Relaxed structures: Y4Se3STe2

In Y4Se3STe2, every Y atom was replaced by Al or Sc. Each began in the structure of Y4Se3STe2, and the atoms and the lattice relaxed within its symmetry.

Y4Se3STe2 (C2), relaxed in vdW-DF3-opt1 (Quantum ESPRESSO):
{"group": "C2", "cell": {"a": 6.932, "b": 13.173, "c": 6.931, "beta": 105.98}, "sites": [["S", "2b", 0, 0.0518, 0.5], ["Se", "2a", 0, 0.5628, 0], ["Se", "2a", 0, 0.9393, 0], ["Se", "2b", 0, 0.4395, 0.5], ["Te", "2a", 0, 0.2508, 0], ["Te", "2b", 0, 0.7501, 0.5], ["Y", "4c", 0.2442, 0.0844, 0.2552], ["Y", "4c", 0.249, 0.9184, 0.7491]]}

Y4Se3STe2 (C2), relaxed in LDA (VASP):
{"group": "C2", "cell": {"a": 6.871, "b": 13.064, "c": 6.871, "beta": 106.08}, "sites": [["S", "2a", 0, 0.5515, 0], ["Se", "2a", 0, 0.9391, 0], ["Se", "2b", 0, 0.0634, 0.5], ["Se", "2b", 0, 0.4389, 0.5], ["Te", "2a", 0, 0.2502, 0], ["Te", "2b", 0, 0.751, 0.5], ["Y", "4c", 0.2438, 0.5843, 0.7555], ["Y", "4c", 0.249, 0.4187, 0.249]]}

Y4Se3STe2 (C2), relaxed in r2SCAN+SOC (our DFT code):
{"group": "C2", "cell": {"a": 7.0, "b": 13.453, "c": 7.0, "beta": 105.65}, "sites": [["S", "2a", 0, 0.5474, 0], ["Se", "2a", 0, 0.944, 0], ["Se", "2b", 0, 0.0584, 0.5], ["Se", "2b", 0, 0.4439, 0.5], ["Te", "2a", 0, 0.25, 0], ["Te", "2b", 0, 0.7508, 0.5], ["Y", "4c", 0.2437, 0.5858, 0.7557], ["Y", "4c", 0.2488, 0.4169, 0.2489]]}

Y4Se3STe2 (C2), relaxed in HISS (our DFT code):
{"group": "C2", "cell": {"a": 6.978, "b": 13.482, "c": 6.978, "beta": 105.47}, "sites": [["S", "2b", 0, 0.0453, 0.5], ["Se", "2a", 0, 0.5565, 0], ["Se", "2a", 0, 0.946, 0], ["Se", "2b", 0, 0.446, 0.5], ["Te", "2a", 0, 0.2508, 0], ["Te", "2b", 0, 0.75, 0.5], ["Y", "4c", 0.2434, 0.0867, 0.2561], ["Y", "4c", 0.2488, 0.916, 0.749]]}

Al4Se3STe2 (C2), unstable to distortion according to a learned potential, relaxed in PBEsol (our DFT code) (doubtful: this method may have relaxed the cell to another structure than the given one):
{"group": "C2", "cell": {"a": 6.348, "b": 12.255, "c": 6.344, "beta": 109.48}, "sites": [["Al", "4c", 0.2345, 0.0785, 0.2548], ["Al", "4c", 0.2421, 0.9251, 0.7459], ["S", "2b", 0, 0.0529, 0.5], ["Se", "2a", 0, 0.5579, 0], ["Se", "2a", 0, 0.9372, 0], ["Se", "2b", 0, 0.4454, 0.5], ["Te", "2a", 0, 0.2397, 0], ["Te", "2b", 0, 0.7598, 0.5]]}

Al4Se3STe2 (C2), unstable to distortion according to a learned potential, relaxed in r2SCAN (our DFT code) (doubtful: the result may have an error that comes from the set-up or the analysis):
{"group": "C2", "cell": {"a": 6.435, "b": 13.238, "c": 6.552, "beta": 111.1}, "sites": [["Al", "4c", 0.2191, 0.0664, 0.2212], ["Al", "4c", 0.2228, 0.9365, 0.7152], ["S", "2b", 0, 0.0619, 0.5], ["Se", "2a", 0, 0.5375, 0], ["Se", "2a", 0, 0.9283, 0], ["Se", "2b", 0, 0.466, 0.5], ["Te", "2a", 0, 0.2199, 0], ["Te", "2b", 0, 0.7807, 0.5]]}

Al4Se3STe2 (C2), unstable to distortion according to a learned potential, relaxed in r2SCAN+SOC (our DFT code) (doubtful: the result may have an error that comes from the set-up or the analysis):
{"group": "C2", "cell": {"a": 6.436, "b": 13.223, "c": 6.547, "beta": 111.06}, "sites": [["Al", "4c", 0.2194, 0.0666, 0.2219], ["Al", "4c", 0.2232, 0.9363, 0.7158], ["S", "2b", 0, 0.0617, 0.5], ["Se", "2a", 0, 0.5379, 0], ["Se", "2a", 0, 0.9285, 0], ["Se", "2b", 0, 0.4656, 0.5], ["Te", "2a", 0, 0.2203, 0], ["Te", "2b", 0, 0.7802, 0.5]]}

Al4Se3STe2 (C2), unstable to distortion according to a learned potential, relaxed in HISS (our DFT code) (doubtful: the result may have an error that comes from the set-up or the analysis):
{"group": "C2", "cell": {"a": 6.412, "b": 13.365, "c": 6.55, "beta": 111.47}, "sites": [["Al", "4c", 0.2181, 0.0653, 0.2184], ["Al", "4c", 0.2222, 0.9375, 0.7124], ["S", "2b", 0, 0.0609, 0.5], ["Se", "2a", 0, 0.5341, 0], ["Se", "2a", 0, 0.9292, 0], ["Se", "2b", 0, 0.4695, 0.5], ["Te", "2a", 0, 0.2164, 0], ["Te", "2b", 0, 0.7844, 0.5]]}

Sc4Se3STe2 (C2), relaxed in PBEsol (our DFT code):
{"group": "C2", "cell": {"a": 6.54, "b": 12.405, "c": 6.54, "beta": 106.94}, "sites": [["S", "2b", 0, 0.0568, 0.5], ["Sc", "4c", 0.2434, 0.0812, 0.2553], ["Sc", "4c", 0.2482, 0.9225, 0.7481], ["Se", "2a", 0, 0.568, 0], ["Se", "2a", 0, 0.9332, 0], ["Se", "2b", 0, 0.4337, 0.5], ["Te", "2a", 0, 0.251, 0], ["Te", "2b", 0, 0.7499, 0.5]]}

Sc4Se3STe2 (C2), relaxed in vdW-DF3-opt1 (Quantum ESPRESSO):
{"group": "C2", "cell": {"a": 6.545, "b": 12.389, "c": 6.545, "beta": 106.77}, "sites": [["S", "2a", 0, 0.5576, 0], ["Sc", "4c", 0.244, 0.5812, 0.7549], ["Sc", "4c", 0.2482, 0.4223, 0.2481], ["Se", "2a", 0, 0.9337, 0], ["Se", "2b", 0, 0.0679, 0.5], ["Se", "2b", 0, 0.4333, 0.5], ["Te", "2a", 0, 0.2498, 0], ["Te", "2b", 0, 0.7509, 0.5]]}

Sc4Se3STe2 (C2), relaxed in LDA (VASP):
{"group": "C2", "cell": {"a": 6.482, "b": 12.265, "c": 6.482, "beta": 106.94}, "sites": [["S", "2b", 0, 0.0583, 0.5], ["Sc", "4c", 0.2436, 0.0807, 0.2551], ["Sc", "4c", 0.2481, 0.9229, 0.748], ["Se", "2a", 0, 0.5694, 0], ["Se", "2a", 0, 0.9317, 0], ["Se", "2b", 0, 0.4323, 0.5], ["Te", "2a", 0, 0.2511, 0], ["Te", "2b", 0, 0.7499, 0.5]]}

Sc4Se3STe2 (C2), relaxed in r2SCAN+SOC (our DFT code):
{"group": "C2", "cell": {"a": 6.619, "b": 12.649, "c": 6.619, "beta": 106.52}, "sites": [["S", "2b", 0, 0.0525, 0.5], ["Sc", "4c", 0.2434, 0.0831, 0.2555], ["Sc", "4c", 0.248, 0.9203, 0.748], ["Se", "2a", 0, 0.5629, 0], ["Se", "2a", 0, 0.9385, 0], ["Se", "2b", 0, 0.4388, 0.5], ["Te", "2a", 0, 0.2508, 0], ["Te", "2b", 0, 0.7497, 0.5]]}

Sc4Se3STe2 (C2), relaxed in HISS (our DFT code):
{"group": "C2", "cell": {"a": 6.601, "b": 12.687, "c": 6.6, "beta": 106.41}, "sites": [["S", "2a", 0, 0.5498, 0], ["Sc", "4c", 0.2431, 0.5843, 0.7559], ["Sc", "4c", 0.2482, 0.4189, 0.2483], ["Se", "2a", 0, 0.9415, 0], ["Se", "2b", 0, 0.0604, 0.5], ["Se", "2b", 0, 0.4412, 0.5], ["Te", "2a", 0, 0.2498, 0], ["Te", "2b", 0, 0.7508, 0.5]]}

Sc4Se3STe2 (C2), held on the lattice of Y4Se3STe2, relaxed in HSE06 (our DFT code):
{"group": "C2", "cell": {"a": 6.988, "b": 13.462, "c": 6.987, "beta": 105.68}, "sites": [["S", "2b", 0, 0.0361, 0.5], ["Sc", "4c", 0.243, 0.0857, 0.2539], ["Sc", "4c", 0.2456, 0.9179, 0.7451], ["Se", "2a", 0, 0.544, 0], ["Se", "2a", 0, 0.9562, 0], ["Se", "2b", 0, 0.4572, 0.5], ["Te", "2a", 0, 0.2496, 0], ["Te", "2b", 0, 0.7498, 0.5]]}

Sc4Se3STe2 (C2), held on the lattice of Y4Se3STe2, relaxed in PBEsol (our DFT code):
{"group": "C2", "cell": {"a": 6.926, "b": 13.203, "c": 6.926, "beta": 106.08}, "sites": [["S", "2b", 0, 0.0395, 0.5], ["Sc", "4c", 0.2428, 0.0845, 0.2546], ["Sc", "4c", 0.2461, 0.9191, 0.7456], ["Se", "2a", 0, 0.5481, 0], ["Se", "2a", 0, 0.9523, 0], ["Se", "2b", 0, 0.453, 0.5], ["Te", "2a", 0, 0.2503, 0], ["Te", "2b", 0, 0.7496, 0.5]]}

Sc4Se3STe2 (C2), held on the lattice of Y4Se3STe2, relaxed in r2SCAN (our DFT code):
{"group": "C2", "cell": {"a": 7.0, "b": 13.455, "c": 7.0, "beta": 105.65}, "sites": [["S", "2b", 0, 0.0373, 0.5], ["Sc", "4c", 0.2432, 0.085, 0.2538], ["Sc", "4c", 0.2457, 0.9186, 0.7451], ["Se", "2a", 0, 0.5452, 0], ["Se", "2a", 0, 0.9551, 0], ["Se", "2b", 0, 0.4559, 0.5], ["Te", "2a", 0, 0.2497, 0], ["Te", "2b", 0, 0.7497, 0.5]]}

Sc4Se3STe2 (C2), held on the lattice of Y4Se3STe2, relaxed in r2SCAN+SOC (our DFT code):
{"group": "C2", "cell": {"a": 7.0, "b": 13.453, "c": 7.0, "beta": 105.65}, "sites": [["S", "2b", 0, 0.0373, 0.5], ["Sc", "4c", 0.2432, 0.0849, 0.2538], ["Sc", "4c", 0.2457, 0.9186, 0.745], ["Se", "2a", 0, 0.5452, 0], ["Se", "2a", 0, 0.955, 0], ["Se", "2b", 0, 0.4559, 0.5], ["Te", "2a", 0, 0.2496, 0], ["Te", "2b", 0, 0.7498, 0.5]]}

Sc4Se3STe2 (C2), held on the lattice of Y4Se3STe2, relaxed in HISS (our DFT code):
{"group": "C2", "cell": {"a": 6.978, "b": 13.482, "c": 6.977, "beta": 105.47}, "sites": [["S", "2b", 0, 0.0353, 0.5], ["Sc", "4c", 0.243, 0.0859, 0.2543], ["Sc", "4c", 0.2458, 0.9176, 0.7456], ["Se", "2a", 0, 0.5433, 0], ["Se", "2a", 0, 0.9572, 0], ["Se", "2b", 0, 0.458, 0.5], ["Te", "2a", 0, 0.2495, 0], ["Te", "2b", 0, 0.7498, 0.5]]}
